Relaxed surfaces of Ti8C2N5 (Immm)

Miller indices refer to the conventional cell with roughly a = 6.0 Å, b = 6.0 Å, c = 8.5 Å. A slab's termination, or an adsorbate's site, needn't be the most stable one. Unless it was free, the lattice is the bulk crystal's, which may come from another functional.

A (110) slab (6 C, 15 N and 24 Ti atoms), relaxed in r2SCAN with the first 15 atoms held:
45
Lattice="6.0141 0 0 0.0006 6.0141 0 0 0 25.3973" pbc="T T F"
N 3.007 0 11.609
Ti 1.546 1.545 11.615
Ti 4.466 1.548 11.609
N 0 3.007 11.609
C 3.007 3.007 11.609
Ti 1.548 4.466 11.609
Ti 4.469 4.469 11.603
N 1.508 1.508 13.735
N 4.515 1.508 13.735
Ti 3.008 3.007 13.676
Ti 5.995 3.036 13.735
N 1.509 4.515 13.735
C 4.516 4.515 13.735
Ti 3.037 5.994 13.735
Ti 0.009 0.009 13.794
N 6 3.004 7.296
N 3.004 6 7.296
C 6.004 6.003 7.317
Ti 1.445 1.444 7.432
Ti 4.56 1.442 7.473
Ti 1.442 4.56 7.473
Ti 4.556 4.556 7.468
Ti 2.981 0.017 9.502
C 1.499 1.498 9.471
N 4.51 1.497 9.477
Ti 0.017 2.98 9.502
Ti 3.002 3.001 9.54
N 1.497 4.51 9.477
N 4.511 4.511 9.458
Ti 6.012 6.012 9.471
Ti 1.478 1.478 15.84
Ti 4.563 1.471 15.846
Ti 1.472 4.563 15.846
C 0.01 0.01 15.864
N 3.015 0.012 15.86
N 0.012 3.015 15.86
Ti 4.557 4.557 15.856
Ti 0.011 0.011 17.914
Ti 3.011 0.021 17.857
Ti 0.021 3.011 17.857
N 4.508 1.53 18.007
Ti 3.018 3.018 17.987
N 1.53 4.508 18.007
N 4.512 4.511 18.048
C 1.525 1.525 18.082

A (001) slab (6 C, 15 N and 24 Ti atoms), relaxed in r2SCAN with the first 15 atoms held:
45
Lattice="6.0049 0 0 0 6.0239 0 0 0 25.3937" pbc="T T F"
Ti 3.002 0 11.63
Ti 3.002 3.012 11.602
Ti 0 0 11.728
N 1.501 1.506 11.665
N 4.504 1.506 11.665
Ti 0 3.012 11.7
N 1.501 4.518 11.665
N 4.504 4.518 11.665
C 0 0 13.791
N 3.002 0 13.791
Ti 1.464 1.46 13.791
Ti 4.541 1.46 13.791
C 0 3.012 13.791
Ti 1.464 4.564 13.791
Ti 4.541 4.564 13.791
Ti 0 0 7.444
N 1.483 1.499 7.359
N 4.522 1.499 7.359
N 1.483 4.524 7.359
N 4.522 4.524 7.359
Ti 3.002 0 7.525
Ti 0 3.012 7.545
Ti 3.002 3.012 7.504
C 3.002 0 9.529
N 0 3.012 9.526
C 3.002 3.012 9.543
Ti 1.538 1.544 9.554
Ti 4.467 1.544 9.554
Ti 1.538 4.48 9.554
Ti 4.467 4.48 9.554
Ti 0 0 15.861
Ti 3.002 0 15.92
N 1.504 1.506 15.926
N 4.501 1.506 15.926
Ti 0 3.012 15.875
Ti 3.002 3.012 15.921
N 1.504 4.518 15.926
N 4.501 4.518 15.926
Ti 1.548 1.564 17.933
Ti 4.457 1.564 17.933
Ti 1.548 4.46 17.933
Ti 4.457 4.46 17.933
C 3.002 0 18.135
N 0 3.012 18.114
C 3.002 3.012 18.061
